Relaxed point defects in Sc2Co3Ge5 (Cmc21)

Each is one defect in a periodic cell, named by the atoms that it adds and removes. Nearby atoms may have rearranged, and its site needn't be the most stable one. Unless it was free, the lattice is the bulk crystal's, which may come from another functional.

Au in place of one Ge atom (AuCo24Ge39Sc16), relaxed in r2SCAN:
80
Lattice="7.8294 0 6.4393 -7.8294 0 6.4393 -13.7015 -11.6989 0" pbc="T T T"
Co -1.947 -1.242 1.444
Co -9.762 -9.198 1.671
Ge -7.83 -4.965 1.859
Ge -3.916 -4.973 1.859
Ge -11.733 -10.578 2.079
Co -9.779 -5.156 3.237
Co -5.874 -5.142 3.225
Sc -3.896 -0.532 3.198
Sc 0.031 -0.53 3.21
Sc -11.737 -7.649 3.332
Sc -7.846 -7.614 3.319
Ge -5.875 -2.743 3.291
Ge -1.994 -2.761 3.357
Ge -9.78 -9.456 4.033
Ge -13.703 -9.458 4.056
Co -15.647 -10.487 4.631
Co -11.738 -10.497 4.569
Co -7.845 -10.477 4.637
Ge -7.828 -4.769 4.622
Ge -3.918 -4.761 4.617
Co -0.016 -2.49 4.97
Co -7.773 -2.439 4.982
Co -3.977 -2.434 4.983
Ge -13.703 -6.811 5.122
Ge -9.784 -6.727 5.094
Ge -5.885 -6.714 5.08
Ge -1.945 -6.724 5.088
Ge -5.875 -0.957 5.226
Ge 1.959 -1.123 5.274
Ge -1.951 -1.102 5.391
Sc -13.689 -11.185 6.416
Sc -9.799 -11.173 6.409
Sc -17.596 -11.149 6.414
Sc -5.892 -11.15 6.416
Co -3.919 -6.498 6.433
Ge -15.623 -8.965 6.523
Ge -11.748 -8.965 6.497
Ge -7.856 -8.945 6.535
Ge -3.916 -8.904 6.487
Co -11.738 -6.56 6.454
Co -0.004 -6.562 6.47
Co -7.828 -6.531 6.464
Sc -9.781 -4.062 6.538
Sc -1.965 -4.058 6.532
Sc 1.958 -4.056 6.527
Sc -5.873 -4.092 6.561
Ge -0.021 -2.252 7.313
Ge 3.933 -2.247 7.31
Ge -7.817 -2.258 7.358
Ge -3.924 -2.261 7.359
Co -5.869 -1.066 7.56
Ge -5.858 -6.931 7.842
Ge -1.982 -6.882 7.847
Co 1.956 -1.248 7.793
Ge -13.696 -6.915 7.853
Ge -9.782 -6.908 7.854
Co -1.968 -1.239 7.884
Co -13.688 -9.245 8.14
Co -9.809 -9.235 8.13
Co -5.883 -9.232 8.13
Ge -7.82 -4.962 8.336
Ge -3.925 -4.954 8.337
Ge -11.745 -10.653 8.527
Ge -15.669 -10.618 8.592
Ge -7.826 -10.62 8.59
Au -5.873 -2.772 9.526
Sc -0.023 -0.527 9.64
Co -5.871 -5.352 9.697
Co -9.795 -5.158 9.672
Sc -3.941 -0.54 9.652
Sc -11.74 -7.608 9.781
Sc -7.824 -7.643 9.76
Ge -1.918 -2.758 9.798
Ge -13.741 -9.436 10.497
Ge -9.755 -9.446 10.49
Co -11.749 -10.405 10.962
Ge -7.813 -4.813 11.06
Ge -3.929 -4.815 11.061
Co -3.896 -2.493 11.409
Ge -1.963 -1.099 11.833

Ag in place of one Sc atom (AgCo24Ge40Sc15), relaxed in r2SCAN:
80
Lattice="7.8294 0 6.4393 -7.8294 0 6.4393 -13.7015 -11.6989 0" pbc="T T T"
Co -1.925 -1.195 1.388
Co -9.749 -9.219 1.721
Ge -7.833 -4.958 1.838
Ge -3.909 -4.953 1.841
Ge -11.701 -10.586 2.17
Co -9.781 -5.154 3.222
Co -5.876 -5.143 3.205
Sc -3.917 -0.56 3.206
Sc 0.001 -0.517 3.226
Sc -11.711 -7.663 3.307
Sc -7.837 -7.616 3.301
Ge -5.854 -2.748 3.308
Ge -1.932 -2.743 3.305
Ge -13.701 -9.451 4.03
Ge -9.733 -9.496 4.073
Co -15.67 -10.464 4.627
Co -11.734 -10.467 4.623
Ge -7.823 -4.761 4.597
Ge -3.917 -4.807 4.607
Co -7.755 -10.481 4.703
Co -3.862 -2.498 4.892
Co 0.003 -2.473 4.906
Ge -13.707 -6.753 5.045
Co -7.831 -2.455 4.981
Ge -9.777 -6.729 5.073
Ge -5.877 -6.717 5.06
Ge -1.956 -6.728 5.075
Ge -5.828 -1.112 5.368
Ge -1.945 -1.074 5.378
Ge 1.949 -1.074 5.375
Sc -13.7 -11.14 6.433
Co -11.751 -6.534 6.413
Co -7.822 -6.521 6.441
Co -3.92 -6.527 6.433
Co 0.008 -6.538 6.42
Ag -5.871 -11.33 6.476
Sc -17.584 -11.147 6.452
Sc -9.819 -11.14 6.45
Ge -15.657 -8.94 6.52
Ge -11.748 -8.938 6.519
Ge -7.898 -8.918 6.54
Ge -3.842 -8.92 6.537
Sc -9.806 -4.063 6.494
Sc -5.859 -4.063 6.514
Sc -1.953 -4.052 6.526
Sc 1.956 -4.052 6.532
Ge 3.926 -2.217 7.246
Ge -3.923 -2.225 7.254
Ge 0 -2.227 7.273
Ge -7.833 -2.338 7.351
Ge -13.698 -6.871 7.828
Ge -9.796 -6.903 7.809
Ge -5.867 -6.944 7.817
Ge -1.955 -6.902 7.817
Co -5.906 -1.2 7.822
Co -1.962 -1.222 7.862
Co 1.962 -1.219 7.856
Co -5.871 -9.286 8.06
Co -13.704 -9.181 8.105
Co -9.823 -9.218 8.161
Ge -7.838 -4.97 8.281
Ge -3.911 -4.961 8.283
Ge -15.64 -10.604 8.625
Ge -11.765 -10.602 8.622
Ge -7.872 -10.583 8.612
Co -5.876 -5.194 9.614
Sc -3.915 -0.562 9.648
Sc -7.862 -7.665 9.743
Sc -11.736 -7.612 9.745
Co -9.788 -5.157 9.652
Ge -5.896 -2.76 9.744
Sc 0 -0.55 9.672
Ge -1.974 -2.753 9.755
Ge -9.841 -9.497 10.514
Ge -13.7 -9.405 10.462
Ge -7.82 -4.794 11.033
Ge -3.929 -4.817 11.031
Co -11.817 -10.485 11.14
Co -3.968 -2.504 11.326
Ge -2.003 -1.108 11.811

Ag in place of one Co atom (AgCo23Ge40Sc16), relaxed in r2SCAN:
80
Lattice="7.8294 0 6.4393 -7.8294 0 6.4393 -13.7015 -11.6989 0" pbc="T T T"
Co -1.962 -1.238 1.399
Co -9.752 -9.213 1.672
Ge -7.827 -4.969 1.851
Ge -3.919 -4.966 1.855
Ge -11.642 -10.678 2.138
Co -9.782 -5.172 3.222
Co -5.875 -5.178 3.222
Sc -3.963 -0.588 3.223
Sc -0.005 -0.511 3.222
Sc -7.83 -7.648 3.313
Ge -5.885 -2.777 3.318
Ge -1.957 -2.747 3.315
Sc -11.731 -7.601 3.352
Ge -9.803 -9.484 4.02
Ge -13.702 -9.407 4.237
Co -15.642 -10.481 4.601
Co -11.762 -10.479 4.602
Co -7.83 -10.487 4.616
Ge -7.829 -4.805 4.613
Ge -3.919 -4.818 4.612
Ge -0.009 -4.783 4.62
Co -7.83 -2.484 4.936
Co -3.901 -2.503 4.919
Co -0.003 -2.474 4.912
Ge -5.873 -6.759 5.082
Ge -13.701 -6.694 5.094
Ge -9.785 -6.73 5.086
Ge -1.959 -6.729 5.083
Ge -5.847 -1.106 5.37
Ge -1.949 -1.089 5.363
Ge 1.947 -1.085 5.365
Sc -17.579 -11.173 6.424
Sc -9.823 -11.177 6.424
Sc -5.867 -11.236 6.354
Ge -8.05 -8.937 6.406
Ge -3.695 -8.94 6.405
Co -11.747 -6.54 6.436
Co -3.919 -6.545 6.45
Co 0.003 -6.539 6.432
Sc -13.702 -11.192 6.468
Ge -15.667 -8.954 6.527
Ge -11.736 -8.955 6.526
Co -7.824 -6.54 6.453
Sc -9.789 -4.064 6.526
Sc -1.96 -4.07 6.52
Sc 1.96 -4.06 6.531
Sc -5.871 -4.016 6.49
Ge -7.834 -2.255 7.297
Ge -0.002 -2.268 7.273
Ge 3.912 -2.254 7.281
Ge -3.906 -2.245 7.273
Ge -13.703 -6.902 7.844
Ge -9.792 -6.885 7.844
Ge -1.953 -6.888 7.843
Co -5.869 -1.233 7.833
Co -1.948 -1.241 7.847
Co 1.95 -1.245 7.848
Ge -5.87 -6.648 7.86
Co -13.7 -9.215 8.129
Co -9.821 -9.211 8.111
Ag -5.874 -9.119 8.08
Ge -7.846 -4.907 8.305
Ge -3.897 -4.907 8.303
Ge -7.935 -10.68 8.577
Ge -15.639 -10.624 8.592
Ge -11.762 -10.627 8.59
Co -9.791 -5.163 9.662
Co -5.871 -5.107 9.689
Sc -3.866 -0.583 9.66
Sc 0.002 -0.574 9.65
Sc -11.744 -7.649 9.75
Sc -7.842 -7.6 9.79
Ge -1.937 -2.769 9.764
Ge -5.88 -2.717 9.755
Ge -13.701 -9.469 10.484
Ge -9.77 -9.485 10.458
Co -11.742 -10.49 11.053
Ge -3.903 -4.79 11.06
Co -3.923 -2.484 11.364
Ge -1.978 -1.102 11.812

Ag in place of one Ge atom (AgCo24Ge39Sc16, net moment 4.3 μB), relaxed in r2SCAN:
80
Lattice="7.8294 0 6.4393 -7.8294 0 6.4393 -13.7015 -11.6989 0" pbc="T T T"
Co -8.007 -6.624 0.236
Co -1.99 -1.198 1.364
Co -9.694 -9.095 1.634
Ge -7.88 -4.942 1.95
Ge -3.863 -4.94 1.952
Ge -11.722 -10.571 2.132
Sc -11.739 -7.699 3.234
Co -5.873 -5.147 3.23
Ge -2 -2.703 3.243
Sc -3.924 -0.553 3.179
Sc -0.017 -0.52 3.196
Sc -7.835 -7.621 3.328
Co -9.887 -5.088 3.321
Ge -5.874 -2.728 3.272
Ge -9.791 -9.451 4.011
Ge -13.689 -9.462 4.069
Co -15.657 -10.505 4.592
Co -11.726 -10.516 4.595
Co -7.852 -10.472 4.618
Ge -7.841 -4.798 4.632
Ge -3.906 -4.798 4.633
Ge -11.791 -5.111 4.795
Co 0.018 -2.743 4.766
Co -7.808 -2.472 4.877
Co -3.943 -2.471 4.874
Ag -13.703 -6.938 5.142
Ge -9.766 -6.784 5.126
Ge -1.975 -6.783 5.124
Ge -5.875 -6.729 5.074
Ge -1.965 -1.109 5.348
Ge 1.969 -1.124 5.33
Ge -5.879 -1.045 5.336
Sc -13.697 -11.184 6.436
Sc -17.614 -11.117 6.401
Sc -9.786 -11.121 6.425
Sc -5.877 -11.109 6.418
Co -3.947 -6.504 6.449
Ge -15.585 -8.981 6.466
Ge -11.807 -8.984 6.468
Ge -7.827 -8.92 6.518
Ge -3.926 -8.914 6.51
Co -7.8 -6.505 6.454
Sc -1.977 -4.051 6.54
Sc -9.768 -4.048 6.542
Sc -5.876 -4.009 6.483
Sc 1.962 -4.152 6.645
Co -11.564 -6.624 6.674
Ge 0.013 -2.273 7.183
Ge 3.907 -2.255 7.165
Ge -7.838 -2.18 7.219
Ge -3.911 -2.193 7.218
Ge -13.699 -6.912 7.833
Co -5.87 -1.154 7.794
Co -1.93 -1.227 7.807
Co 1.961 -1.239 7.786
Ge -5.871 -6.823 7.859
Ge -2.069 -6.767 7.95
Ge -9.678 -6.77 7.957
Co -13.698 -9.245 8.142
Co -5.873 -9.184 8.138
Co -9.874 -9.101 8.075
Ge -7.782 -4.876 8.335
Ge -3.964 -4.875 8.332
Ge -15.651 -10.621 8.57
Ge -11.749 -10.627 8.564
Ge -7.854 -10.581 8.57
Ge -5.879 -2.635 9.607
Sc -3.897 -0.551 9.636
Sc 0.006 -0.543 9.623
Sc -7.83 -7.705 9.674
Co -5.873 -4.924 9.735
Ge -1.907 -2.709 9.692
Sc -11.744 -7.626 9.774
Co -9.687 -5.081 9.761
Ge -9.777 -9.459 10.45
Ge -13.718 -9.462 10.492
Co -11.741 -10.441 11.04
Ge -7.782 -5.105 11.237
Co -3.932 -2.754 11.199
Ge -1.953 -1.094 11.789

Y in place of one Sc atom (Co24Ge40Sc15Y), relaxed in r2SCAN:
80
Lattice="7.8294 0 6.4393 -7.8294 0 6.4393 -13.7015 -11.6989 0" pbc="T T T"
Ge -9.782 -6.906 1.394
Co -1.987 -1.207 1.411
Co -9.785 -9.219 1.699
Ge -7.828 -4.963 1.849
Ge -3.917 -4.963 1.849
Ge -11.744 -10.614 2.144
Co -9.783 -5.17 3.221
Co -5.873 -5.162 3.224
Sc -3.918 -0.544 3.212
Sc -0.001 -0.536 3.211
Sc -11.743 -7.644 3.314
Sc -7.83 -7.643 3.306
Ge -5.872 -2.751 3.313
Ge -1.95 -2.75 3.304
Ge -13.7 -9.456 4.061
Ge -9.787 -9.456 4.057
Co -15.658 -10.468 4.626
Co -11.743 -10.474 4.622
Co -7.831 -10.472 4.624
Ge -7.862 -4.804 4.58
Ge -3.883 -4.805 4.58
Ge -0.004 -4.802 4.622
Co -7.857 -2.466 4.91
Co -3.887 -2.466 4.91
Co 0.002 -2.483 4.908
Ge -5.873 -6.767 5.065
Ge -13.701 -6.74 5.075
Ge -9.788 -6.747 5.075
Ge -1.956 -6.747 5.075
Ge -5.871 -1.073 5.363
Ge -1.947 -1.073 5.369
Ge 1.958 -1.087 5.361
Sc -13.694 -11.152 6.433
Sc -9.793 -11.153 6.432
Sc -17.612 -11.139 6.425
Sc -5.875 -11.141 6.425
Co -7.838 -6.561 6.44
Co -3.905 -6.562 6.439
Co -11.745 -6.541 6.44
Co 0.002 -6.539 6.439
Ge -7.833 -8.954 6.527
Ge -3.917 -8.953 6.527
Ge -15.651 -8.945 6.529
Ge -11.745 -8.948 6.526
Sc -9.778 -4.064 6.538
Y -5.872 -4.064 6.519
Sc -1.967 -4.064 6.537
Sc 1.957 -4.066 6.527
Ge -7.868 -2.189 7.279
Ge -3.876 -2.188 7.279
Ge 0.004 -2.247 7.266
Ge 3.91 -2.247 7.266
Ge -13.701 -6.897 7.837
Ge -9.79 -6.904 7.835
Ge -5.872 -6.916 7.837
Co -5.872 -1.213 7.84
Co -1.928 -1.205 7.85
Co 1.957 -1.229 7.842
Co -13.697 -9.212 8.133
Co -9.791 -9.216 8.134
Co -5.875 -9.224 8.142
Ge -7.858 -4.99 8.323
Ge -3.887 -4.991 8.323
Ge -15.653 -10.608 8.589
Ge -11.745 -10.616 8.586
Ge -7.836 -10.61 8.59
Sc -11.743 -7.643 9.746
Co -9.791 -5.169 9.661
Co -5.872 -5.163 9.67
Ge -5.872 -2.752 9.73
Ge -1.964 -2.751 9.743
Sc -3.915 -0.537 9.651
Sc 0.002 -0.544 9.652
Sc -7.83 -7.644 9.755
Ge -13.703 -9.457 10.489
Ge -9.787 -9.458 10.491
Co -11.745 -10.475 11.06
Ge -3.911 -4.803 11.062
Co -3.917 -2.485 11.347
Ge -1.967 -1.075 11.809

Y in place of one Co atom (Co23Ge40Sc16Y), relaxed in r2SCAN:
80
Lattice="7.8294 0 6.4393 -7.8294 0 6.4393 -13.7015 -11.6989 0" pbc="T T T"
Co -1.961 -1.29 1.4
Ge -9.734 -6.865 1.461
Co -9.695 -9.208 1.699
Ge -7.814 -4.973 1.885
Ge -3.936 -4.974 1.883
Ge -11.747 -10.617 2.06
Sc -3.885 -0.581 3.204
Sc -0.01 -0.542 3.221
Sc -11.744 -7.609 3.339
Co -9.768 -5.169 3.264
Co -5.873 -5.178 3.259
Ge -5.866 -2.778 3.342
Ge -1.951 -2.77 3.342
Sc -7.813 -7.678 3.38
Ge -13.703 -9.438 3.913
Ge -9.855 -9.537 4.005
Co -15.584 -10.5 4.591
Co -11.821 -10.487 4.593
Ge -3.899 -4.822 4.648
Ge -0.016 -4.784 4.649
Co -7.847 -10.49 4.692
Ge -7.838 -4.765 4.652
Co -3.856 -2.522 4.933
Co 0.003 -2.49 4.92
Co -7.831 -2.45 5.012
Ge -13.705 -6.694 5.104
Ge -9.815 -6.679 5.116
Ge -1.931 -6.701 5.12
Ge -5.878 -6.632 5.116
Ge -5.755 -1.133 5.355
Ge -1.914 -1.105 5.376
Ge 1.916 -1.084 5.381
Ge -8.532 -8.827 6.24
Ge -3.239 -8.848 6.275
Sc -5.866 -11.585 6.373
Co -11.778 -6.533 6.444
Co 0.028 -6.54 6.45
Sc -17.51 -11.206 6.452
Sc -13.703 -11.151 6.45
Sc -9.879 -11.211 6.455
Ge -15.595 -8.956 6.509
Ge -11.806 -8.952 6.508
Co -7.837 -6.529 6.536
Co -3.914 -6.547 6.536
Sc -9.818 -4.079 6.549
Sc -5.843 -3.992 6.493
Sc -1.943 -4.069 6.552
Sc 1.949 -4.067 6.552
Y -5.895 -8.898 6.917
Ge -3.89 -2.251 7.29
Ge 3.896 -2.272 7.292
Ge 0.006 -2.248 7.271
Ge -7.836 -2.383 7.403
Co -5.873 -1.265 7.832
Ge -13.704 -6.911 7.878
Ge -9.852 -6.873 7.893
Co -1.944 -1.239 7.87
Co 1.955 -1.242 7.88
Ge -5.867 -6.517 8.029
Co -9.858 -9.211 8.13
Co -13.697 -9.217 8.181
Ge -7.87 -4.884 8.351
Ge -3.873 -4.86 8.35
Ge -7.833 -10.633 8.497
Ge -15.628 -10.634 8.637
Ge -11.76 -10.632 8.636
Sc -3.935 -0.56 9.638
Co -9.805 -5.19 9.693
Sc 0.008 -0.613 9.651
Sc -11.761 -7.687 9.819
Sc -7.835 -7.614 9.781
Co -5.871 -5.038 9.76
Ge -1.946 -2.761 9.785
Ge -5.891 -2.685 9.769
Ge -9.72 -9.54 10.445
Ge -13.701 -9.572 10.497
Co -11.724 -10.49 11.129
Ge -3.907 -4.779 11.091
Co -3.973 -2.488 11.368
Ge -2.067 -1.134 11.799

Y in place of one Ge atom (Co24Ge39Sc16Y), relaxed in r2SCAN:
80
Lattice="7.8294 0 6.4393 -7.8294 0 6.4393 -13.7015 -11.6989 0" pbc="T T T"
Co -1.969 -1.23 1.387
Co -9.766 -9.209 1.703
Ge -7.846 -4.969 1.869
Ge -3.902 -4.969 1.866
Ge -11.73 -10.59 2.153
Co -9.818 -5.156 3.206
Co -5.874 -5.135 3.224
Sc -3.906 -0.532 3.22
Sc -0.065 -0.456 3.237
Sc -11.741 -7.663 3.289
Sc -7.84 -7.622 3.311
Ge -1.923 -2.753 3.319
Ge -5.877 -2.743 3.312
Ge -13.695 -9.442 4.098
Ge -9.791 -9.427 4.073
Co -15.664 -10.462 4.61
Co -11.735 -10.49 4.621
Co -7.83 -10.444 4.609
Ge -7.864 -4.77 4.587
Ge -3.878 -4.768 4.582
Ge -5.871 -6.721 5.04
Co -7.827 -2.455 4.96
Co -3.921 -2.456 4.962
Co -0.113 -2.446 5.007
Ge -13.7 -6.845 5.129
Ge -9.812 -6.72 5.06
Ge -1.936 -6.719 5.056
Ge -5.871 -1.054 5.295
Ge 1.957 -1.13 5.35
Ge -2.001 -1.033 5.367
Sc -13.689 -11.179 6.442
Sc -9.804 -11.172 6.429
Sc -17.626 -11.122 6.43
Sc -5.854 -11.129 6.425
Co -11.748 -6.532 6.45
Co -7.837 -6.524 6.39
Co -3.906 -6.508 6.387
Co 0.003 -6.528 6.449
Sc -5.87 -4.063 6.404
Ge -15.642 -8.938 6.519
Ge -11.751 -8.95 6.529
Ge -7.848 -8.934 6.524
Ge -3.904 -8.91 6.54
Sc -1.966 -4.06 6.546
Sc -9.777 -4.061 6.551
Sc 1.953 -4.057 6.588
Ge -7.792 -2.217 7.327
Ge -3.946 -2.22 7.329
Ge 3.899 -2.249 7.348
Ge 0.008 -2.249 7.351
Ge -5.87 -7.026 7.739
Co -5.866 -1.076 7.723
Ge -9.777 -6.911 7.816
Ge -1.968 -6.904 7.819
Co -1.948 -1.218 7.831
Ge -13.703 -6.893 7.857
Co 1.954 -1.22 7.855
Co -13.687 -9.216 8.141
Co -9.808 -9.22 8.126
Co -5.886 -9.286 8.16
Ge -7.784 -5.034 8.272
Ge -3.958 -5.03 8.274
Ge -15.636 -10.592 8.565
Ge -11.746 -10.617 8.59
Ge -7.865 -10.61 8.559
Co -5.872 -5.539 9.624
Co -9.757 -5.159 9.636
Y -5.872 -2.989 9.645
Sc -7.836 -7.663 9.735
Sc -11.73 -7.621 9.744
Sc -3.845 -0.462 9.681
Sc -0.014 -0.521 9.663
Ge -1.986 -2.748 9.761
Ge -13.699 -9.427 10.497
Ge -9.789 -9.446 10.487
Co -11.747 -10.447 11.059
Ge -7.799 -4.799 11.072
Ge -3.949 -4.799 11.077
Co -3.797 -2.446 11.448
Ge -1.913 -1.024 11.808

Ni in place of one Sc atom (Co24Ge40NiSc15), relaxed in r2SCAN:
80
Lattice="7.8294 0 6.4393 -7.8294 0 6.4393 -13.7015 -11.6989 0" pbc="T T T"
Co -1.938 -1.191 1.401
Co -9.769 -9.225 1.713
Ge -7.831 -4.955 1.841
Ge -3.913 -4.951 1.845
Ge -11.709 -10.623 2.129
Co -9.782 -5.154 3.216
Co -5.875 -5.137 3.209
Sc -3.938 -0.548 3.224
Sc 0.001 -0.528 3.2
Sc -11.711 -7.669 3.302
Sc -7.835 -7.614 3.3
Ge -5.864 -2.73 3.329
Ge -1.96 -2.743 3.311
Ge -13.702 -9.467 3.997
Ge -9.722 -9.497 4.07
Co -15.673 -10.463 4.607
Co -11.731 -10.466 4.603
Ge -7.827 -4.774 4.602
Ge -3.916 -4.777 4.609
Co -7.736 -10.48 4.71
Co -7.832 -2.462 4.948
Co -3.916 -2.461 4.926
Co 0.002 -2.476 4.904
Ge -13.701 -6.751 5.04
Ge -9.777 -6.728 5.071
Ge -5.872 -6.705 5.061
Ge -1.965 -6.724 5.074
Ge -1.948 -1.075 5.371
Ge 1.951 -1.076 5.369
Ge -5.926 -1.039 5.414
Sc -17.584 -11.155 6.445
Sc -13.7 -11.134 6.419
Sc -9.819 -11.148 6.442
Co -11.75 -6.532 6.415
Co -7.82 -6.538 6.438
Co -3.923 -6.533 6.439
Co 0.008 -6.535 6.415
Ni -5.871 -11.468 6.504
Ge -15.661 -8.938 6.512
Ge -11.744 -8.936 6.513
Ge -7.848 -8.946 6.524
Ge -3.892 -8.944 6.526
Sc -9.792 -4.056 6.512
Sc -5.873 -4.057 6.528
Sc -1.952 -4.047 6.53
Sc 1.956 -4.048 6.531
Ge -7.834 -2.251 7.296
Ge -3.917 -2.227 7.282
Ge 0.001 -2.222 7.274
Ge 3.919 -2.217 7.27
Ge -5.87 -6.997 7.808
Ge -13.7 -6.875 7.822
Ge -9.793 -6.906 7.81
Ge -1.952 -6.907 7.813
Co -5.893 -1.199 7.837
Co -1.957 -1.214 7.862
Co 1.958 -1.209 7.857
Co -5.87 -9.379 8.01
Co -13.704 -9.187 8.116
Co -9.804 -9.222 8.154
Ge -7.832 -4.98 8.28
Ge -3.911 -4.969 8.283
Ge -15.644 -10.595 8.617
Ge -11.762 -10.591 8.617
Ge -7.864 -10.617 8.571
Co -5.871 -5.199 9.616
Sc -7.862 -7.669 9.742
Sc -11.738 -7.61 9.741
Co -9.789 -5.153 9.653
Sc -3.894 -0.553 9.666
Sc -0.002 -0.526 9.679
Ge -5.87 -2.766 9.753
Ge -1.966 -2.74 9.774
Ge -9.853 -9.496 10.512
Ge -13.701 -9.395 10.492
Ge -7.82 -4.795 11.034
Ge -3.923 -4.793 11.032
Co -11.837 -10.479 11.15
Co -3.919 -2.474 11.357
Ge -1.908 -1.038 11.856

Ni in place of one Co atom (Co23Ge40NiSc16), relaxed in r2SCAN:
80
Lattice="7.8294 0 6.4393 -7.8294 0 6.4393 -13.7015 -11.6989 0" pbc="T T T"
Co -1.956 -1.222 1.403
Co -9.78 -9.214 1.694
Ge -7.828 -4.963 1.853
Ge -3.917 -4.963 1.854
Ge -11.731 -10.623 2.146
Co -9.788 -5.161 3.219
Co -5.873 -5.16 3.221
Sc -3.923 -0.553 3.213
Sc -0.001 -0.545 3.217
Sc -11.745 -7.639 3.302
Sc -7.828 -7.638 3.309
Ge -5.874 -2.754 3.309
Ge -1.956 -2.749 3.31
Ge -9.788 -9.46 4.048
Ge -13.702 -9.446 4.078
Co -15.654 -10.473 4.616
Co -11.75 -10.473 4.616
Co -7.826 -10.471 4.629
Ge -7.83 -4.803 4.616
Ge -3.915 -4.806 4.616
Co -7.831 -2.484 4.918
Co -3.913 -2.487 4.915
Co -0.001 -2.481 4.916
Ge -13.701 -6.729 5.07
Ge -9.788 -6.737 5.072
Ge -5.872 -6.74 5.075
Ge -1.956 -6.737 5.072
Ge -5.868 -1.087 5.369
Ge -1.957 -1.081 5.368
Ge 1.958 -1.082 5.369
Sc -17.608 -11.154 6.431
Sc -13.701 -11.157 6.436
Sc -9.793 -11.153 6.431
Sc -5.87 -11.166 6.419
Co -11.748 -6.54 6.435
Co -7.826 -6.544 6.445
Co -3.917 -6.546 6.446
Co 0.004 -6.54 6.434
Ge -15.665 -8.95 6.53
Ge -11.738 -8.95 6.53
Ge -7.874 -8.947 6.517
Ge -3.869 -8.949 6.517
Sc -9.788 -4.065 6.53
Sc -5.872 -4.053 6.525
Sc -1.959 -4.064 6.529
Sc 1.959 -4.059 6.528
Ge -7.831 -2.246 7.277
Ge -3.915 -2.24 7.272
Ge 0 -2.244 7.272
Ge 3.917 -2.24 7.272
Ge -13.702 -6.898 7.834
Ge -9.792 -6.896 7.832
Ge -5.872 -6.874 7.832
Ge -1.952 -6.897 7.833
Co -5.874 -1.224 7.842
Co -1.956 -1.227 7.844
Co 1.957 -1.229 7.845
Co -13.701 -9.215 8.133
Co -9.794 -9.213 8.134
Ni -5.872 -9.203 8.136
Ge -7.832 -4.954 8.293
Ge -3.913 -4.955 8.293
Ge -15.656 -10.616 8.591
Ge -11.748 -10.616 8.591
Ge -7.844 -10.622 8.586
Sc 0 -0.552 9.649
Sc -11.745 -7.638 9.748
Sc -7.828 -7.639 9.742
Co -9.787 -5.159 9.658
Co -5.873 -5.157 9.656
Ge -1.954 -2.753 9.75
Sc -3.908 -0.553 9.652
Ge -5.874 -2.749 9.752
Ge -13.701 -9.457 10.49
Ge -9.786 -9.46 10.488
Co -11.747 -10.473 11.069
Ge -7.83 -4.798 11.052
Ge -3.915 -4.799 11.051
Co -3.913 -2.483 11.355
Ge -1.96 -1.084 11.809

Ni in place of one Ge atom (Co24Ge39NiSc16, net moment 4.1 μB), relaxed in r2SCAN:
80
Lattice="7.8294 0 6.4393 -7.8294 0 6.4393 -13.7015 -11.6989 0" pbc="T T T"
Co -8.029 -6.651 0.225
Co -1.983 -1.188 1.367
Co -9.7 -9.1 1.628
Ge -7.906 -4.974 1.948
Ge -3.834 -4.974 1.951
Ge -11.719 -10.561 2.132
Co -5.873 -5.162 3.179
Ge -1.994 -2.698 3.244
Sc -3.915 -0.547 3.178
Sc -0.006 -0.494 3.207
Sc -11.804 -7.62 3.348
Sc -7.815 -7.633 3.285
Co -9.92 -5.083 3.338
Ge -5.869 -2.74 3.265
Ge -9.802 -9.436 4
Ge -13.687 -9.363 4.179
Co -15.641 -10.482 4.593
Co -11.741 -10.505 4.592
Co -7.862 -10.471 4.619
Ge -7.834 -4.786 4.605
Ge -3.915 -4.785 4.609
Ge -11.873 -5.159 4.824
Co 0.004 -2.776 4.765
Co -7.801 -2.462 4.878
Co -3.944 -2.459 4.873
Ge -5.878 -6.723 5.045
Ge -9.74 -6.774 5.119
Ge -2.002 -6.771 5.118
Ni -13.701 -6.66 5.219
Ge -1.963 -1.103 5.346
Ge 1.968 -1.135 5.322
Ge -5.879 -1.04 5.329
Sc -13.696 -11.206 6.449
Sc -17.617 -11.116 6.397
Sc -9.783 -11.119 6.419
Sc -5.878 -11.111 6.429
Co -7.785 -6.504 6.437
Co -3.964 -6.501 6.429
Ge -15.558 -8.976 6.47
Ge -11.831 -8.982 6.465
Ge -7.82 -8.914 6.525
Ge -3.936 -8.907 6.515
Sc -9.777 -4.06 6.514
Sc -1.967 -4.063 6.513
Sc -5.879 -4.02 6.478
Co -11.542 -6.654 6.663
Sc 1.965 -4.156 6.699
Ge 0.001 -2.281 7.187
Ge 3.923 -2.255 7.165
Ge -7.842 -2.186 7.225
Ge -3.911 -2.204 7.218
Ge -13.7 -7.029 7.63
Co 1.964 -1.253 7.771
Co -5.871 -1.163 7.792
Co -1.938 -1.229 7.808
Ge -5.871 -6.834 7.857
Ge -9.643 -6.784 7.973
Ge -2.105 -6.782 7.962
Co -9.875 -9.106 8.072
Co -13.695 -9.297 8.163
Co -5.871 -9.182 8.193
Ge -7.795 -4.873 8.309
Ge -3.954 -4.871 8.305
Ge -15.664 -10.632 8.572
Ge -11.74 -10.647 8.557
Ge -7.851 -10.565 8.576
Ge -5.887 -2.671 9.604
Sc -3.911 -0.561 9.639
Sc 0.004 -0.541 9.621
Sc -11.768 -7.633 9.735
Co -5.874 -4.996 9.663
Ge -1.909 -2.713 9.695
Sc -7.762 -7.622 9.793
Co -9.654 -5.07 9.781
Ge -9.766 -9.437 10.443
Ge -13.722 -9.463 10.513
Co -11.734 -10.437 11.034
Co -3.922 -2.789 11.199
Ge -7.699 -5.152 11.268
Ge -1.953 -1.095 11.789
